Relaxed structures: I41/a ZrGeO4(001) on Fm-3m SrSe(100)

4 cells of ZrGeO4(001) on 5 of SrSe(100), with [010] along [01-3]; the film is strained by +1.5% and +1.5% in the plane and −1.1% along its normal. The learned potential PET-MAD placed the film on the substrate, for up to three pairs of terminations. DFT then relaxed up to 6 Å on each side of the interface, with the rest of the substrate held and the rest of the film rigid, and the same atoms of each slab alone.

The strained slab of I41/a ZrGeO4(001) alone (28 Ge, 112 O and 28 Zr atoms), relaxed in r2SCAN+rVV10:
168
Lattice="4.4203 8.8405 0 -8.8405 4.4203 0 0 0 30.72" pbc="T T F"
O -2.864 1.506 6.673
O 0.643 2.923 6.673
O -7.285 3.717 6.673
O -3.777 5.133 6.673
O -0.654 5.927 6.673
O 2.853 7.343 6.673
O -5.074 8.137 6.673
O -1.568 9.553 6.673
Ge -0.005 4.425 7.382
Ge -4.426 6.635 7.382
Ge 2.204 8.845 7.383
Ge -2.216 11.055 7.382
Zr -3.321 3.319 7.603
Zr -7.741 5.53 7.603
Zr -1.111 7.74 7.603
Zr -5.531 9.95 7.603
O -0.846 0.741 8.3
O -5.266 2.95 8.301
O -1.375 3.689 8.3
O 1.365 5.161 8.301
O -5.796 5.899 8.301
O -3.056 7.371 8.301
O 0.834 8.11 8.301
O -3.586 10.319 8.301
O -3.069 1.931 9.331
O 0.848 2.497 9.331
O -7.489 4.142 9.331
O -3.573 4.707 9.331
O -0.859 6.352 9.331
O 3.058 6.918 9.331
O -5.279 8.561 9.33
O -1.362 9.128 9.331
Zr -1.111 2.214 10.129
Zr -5.531 4.424 10.129
Ge -2.215 5.529 10.137
Zr 1.1 6.634 10.129
Ge -6.635 7.739 10.137
Zr -3.321 8.844 10.129
Ge -0.005 9.949 10.137
Ge -4.425 12.159 10.137
O -1.403 4.182 10.977
O 1.392 4.666 10.978
O -5.824 6.392 10.977
O -3.028 6.876 10.978
O 0.807 8.602 10.977
O 3.603 9.086 10.978
O -3.613 10.812 10.977
O -0.818 11.296 10.978
O -2.512 1.98 11.893
O 0.29 2.447 11.894
O -6.933 4.19 11.893
O -4.13 4.657 11.894
O -0.302 6.4 11.893
O 2.5 6.867 11.894
O -4.722 8.61 11.893
O -1.92 9.077 11.894
Zr -0.004 4.423 12.75
Zr -4.425 6.633 12.75
Zr 2.206 8.844 12.75
Zr -2.214 11.054 12.75
Ge -3.321 3.318 12.751
Ge -7.741 5.528 12.751
Ge -1.111 7.739 12.751
Ge -5.531 9.949 12.751
O -0.24 0.297 13.607
O -4.66 2.508 13.607
O -1.981 4.127 13.606
O 1.97 4.718 13.607
O -6.401 6.338 13.606
O -2.45 6.928 13.607
O 0.229 8.548 13.606
O -4.191 10.758 13.606
O -2.45 1.404 14.503
O 0.229 3.02 14.503
O -6.87 3.615 14.503
O -4.191 5.23 14.503
O -0.24 5.825 14.503
O 2.439 7.44 14.503
O -4.66 8.035 14.503
O -1.981 9.65 14.503
Ge -1.111 2.213 15.361
Ge -5.531 4.423 15.361
Zr -2.215 5.529 15.361
Ge 1.099 6.633 15.361
Zr -6.635 7.739 15.361
Ge -3.321 8.844 15.361
Zr -0.005 9.949 15.361
Zr -4.425 12.159 15.361
O -0.303 0.874 16.218
O -4.723 3.084 16.218
O -1.92 3.553 16.218
O 1.908 5.294 16.218
O -6.34 5.763 16.218
O -2.513 7.504 16.218
O 0.29 7.973 16.218
O -4.13 10.183 16.218
O 0.803 3.085 17.114
O -3.617 5.295 17.114
O -0.815 5.762 17.114
O 3.013 7.505 17.114
O -5.235 7.972 17.114
O -1.407 9.715 17.114
O 1.395 10.182 17.114
O -3.025 12.392 17.114
Zr -3.319 3.318 17.97
Ge -0.006 4.423 17.972
Zr -7.74 5.528 17.97
Ge -4.426 6.634 17.972
Zr -1.109 7.738 17.97
Ge 2.204 8.844 17.972
Zr -5.53 9.949 17.97
Ge -2.216 11.054 17.972
O -0.876 0.812 18.827
O -5.296 3.022 18.827
O -1.345 3.613 18.828
O 1.334 5.232 18.827
O -5.765 5.823 18.828
O -3.086 7.443 18.827
O 0.865 8.033 18.828
O -3.555 10.243 18.828
O -3.078 1.922 19.744
O 0.855 2.504 19.743
O -7.498 4.132 19.744
O -3.565 4.714 19.743
O -0.868 6.342 19.744
O 3.066 6.924 19.743
O -5.288 8.552 19.744
O -1.355 9.134 19.743
Zr -1.111 2.212 20.592
Zr -5.531 4.422 20.592
Ge -2.217 5.529 20.581
Zr 1.099 6.632 20.592
Ge -6.637 7.739 20.581
Zr -3.321 8.842 20.592
Ge -0.007 9.949 20.581
Ge -4.427 12.159 20.581
O -1.4 4.17 21.389
O 1.38 4.674 21.388
O -5.82 6.38 21.389
O -3.041 6.884 21.388
O 0.81 8.591 21.389
O 3.59 9.094 21.388
O -3.61 10.801 21.389
O -0.83 11.304 21.388
O -2.586 1.946 22.424
O 0.356 2.477 22.422
O -7.006 4.157 22.424
O -4.064 4.687 22.422
O -0.376 6.367 22.424
O 2.566 6.897 22.422
O -4.796 8.577 22.424
O -1.854 9.107 22.422
Zr -0.011 4.422 23.109
Zr -4.431 6.632 23.109
Zr 2.2 8.842 23.109
Zr -2.221 11.053 23.109
Ge -3.325 3.316 23.34
Ge -7.746 5.526 23.34
Ge -1.115 7.737 23.34
Ge -5.535 9.947 23.34
O -0.41 0.462 24.049
O -4.83 2.672 24.049
O -1.824 3.967 24.048
O 1.8 4.882 24.049
O -6.244 6.177 24.048
O -2.62 7.092 24.049
O 0.386 8.387 24.048
O -4.034 10.597 24.048
